Relaxed structures: R-3m SrSn2As2(0001) on Fm-3m HfO2(111)

3 cells of SrSn2As2(0001) on 4 of HfO2(111), with [1-100] along [10-1]; the film is strained by −2.8% and −2.8% in the plane and +3.2% along its normal. The learned potential PET-MAD placed the film on the substrate, for up to three pairs of terminations. DFT then relaxed up to 6 Å on each side of the interface, with the rest of the substrate held and the rest of the film rigid, and the same atoms of each slab alone.

The interface (12 As, 28 Hf, 56 O, 12 Sn and 6 Sr atoms), relaxed in r2SCAN+rVV10:
114
Lattice="7.1247 0 0 -3.5624 6.1702 0 0 0 51.2" pbc="T T F"
O 0.002 2.056 6.662
O 3.564 2.056 6.662
O -1.779 5.141 6.662
O 1.783 5.141 6.662
Hf 1.778 3.079 7.461
Hf 5.341 3.079 7.461
Hf -0.003 6.164 7.461
Hf 3.559 6.164 7.461
O 1.782 1.027 8.193
O 5.344 1.027 8.193
O 0.001 4.112 8.193
O 3.563 4.112 8.193
O 1.781 3.083 9.595
O 5.344 3.083 9.595
O 0 6.168 9.595
O 3.562 6.168 9.595
Hf 1.775 1.026 10.337
Hf 5.337 1.026 10.337
Hf -0.006 4.111 10.337
Hf 3.556 4.111 10.337
O 0 2.055 11.065
O 3.562 2.055 11.065
O -1.782 5.14 11.065
O 1.781 5.14 11.065
O 1.781 1.028 12.532
O 5.343 1.028 12.532
O 0 4.114 12.532
O 3.562 4.114 12.532
Hf 0 2.057 13.259
Hf 3.562 2.057 13.259
Hf -1.781 5.142 13.259
Hf 1.781 5.142 13.259
O 0 0 13.986
O 3.562 0 13.986
O -1.781 3.085 13.986
O 1.781 3.085 13.986
O 0 2.057 15.441
O 3.562 2.057 15.441
O -1.781 5.142 15.441
O 1.781 5.142 15.441
Hf 0 0 16.168
Hf 3.562 0 16.168
Hf -1.781 3.085 16.168
Hf 1.781 3.085 16.168
O 1.781 1.028 16.895
O 5.343 1.028 16.895
O 0 4.114 16.895
O 3.562 4.114 16.895
O 0 0 18.349
O 3.562 0 18.349
O -1.781 3.085 18.349
O 1.781 3.085 18.349
Hf 1.781 1.028 19.076
Hf 5.343 1.028 19.076
Hf 0 4.114 19.076
Hf 3.562 4.114 19.076
O 0 2.057 19.804
O 3.562 2.057 19.804
O -1.781 5.142 19.804
O 1.781 5.142 19.804
O 1.791 1.019 21.275
O 5.333 1.028 21.265
O -0.005 4.124 21.269
O 3.569 4.112 21.284
Hf -0.001 2.057 22.014
Hf 3.566 2.056 22
Hf -1.781 5.143 21.999
Hf 1.78 5.14 22.003
O 7.107 0.018 22.737
O -1.761 3.078 22.748
O 1.769 3.077 22.73
O 0.01 6.168 22.755
O 3.562 2.079 24.133
O 1.797 5.113 24.146
O -1.809 5.15 24.128
O 0.015 2.055 24.178
Hf -1.784 3.103 24.887
Hf 1.8 3.074 24.879
Hf -0.004 6.169 24.867
Hf 3.551 6.159 24.881
O 5.334 0.992 25.641
O 1.83 1.039 25.663
O -0.048 4.146 25.651
O 3.574 4.111 25.671
Sn 4.735 2.156 28.565
Sn 1.271 4.053 28.563
Sn -2.48 6.107 28.562
As -0.013 6.161 29.855
As -0.011 2.05 29.985
As 3.55 4.106 30.121
Sr 5.904 0.008 31.997
Sr 2.361 2.023 31.997
Sr -1.176 4.117 31.998
As 4.738 2.05 34.007
As 1.176 4.106 34.007
As -2.387 6.163 34.007
Sn -0.015 2.05 35.408
Sn 3.548 4.106 35.408
Sn -0.015 6.163 35.408
Sn 2.357 2.05 37.734
Sn -1.206 4.106 37.734
Sn 2.357 6.163 37.734
As 4.736 2.049 39.139
As 1.174 4.106 39.139
As -2.388 6.163 39.139
Sr -0.012 2.051 41.167
Sr 3.55 4.108 41.167
Sr -0.012 6.165 41.167
As 2.364 2.053 43.145
As -1.199 4.11 43.145
As 2.364 6.167 43.145
Sn 4.739 2.051 44.575
Sn 1.177 4.108 44.575
Sn -2.386 6.165 44.575

The strained slab of R-3m SrSn2As2(0001) alone (12 As, 12 Sn and 6 Sr atoms), relaxed in r2SCAN+rVV10:
30
Lattice="7.1247 0 0 -3.5624 6.1702 0 0 0 30.24" pbc="T T F"
Sn 4.739 2.05 7.1
Sn 1.177 4.106 7.1
Sn -2.385 6.163 7.1
As -0.011 2.05 8.535
As 3.551 4.107 8.535
As -0.011 6.164 8.535
Sr -1.198 4.107 10.55
Sr 2.364 2.05 10.55
Sr 2.364 6.164 10.55
As 4.74 2.051 12.555
As 1.178 4.107 12.555
As -2.384 6.164 12.555
Sn -0.012 2.051 13.956
Sn 3.55 4.107 13.956
Sn -0.012 6.164 13.956
Sn 2.359 2.051 16.283
Sn -1.203 4.107 16.283
Sn 2.359 6.164 16.283
As 4.739 2.05 17.687
As 1.177 4.107 17.687
As -2.386 6.164 17.687
Sr -0.01 2.052 19.715
Sr 3.552 4.109 19.715
Sr -0.01 6.166 19.715
As 2.366 2.055 21.693
As -1.196 4.111 21.693
As 2.366 6.168 21.693
Sn 4.742 2.052 23.124
Sn 1.179 4.109 23.124
Sn -2.383 6.166 23.124
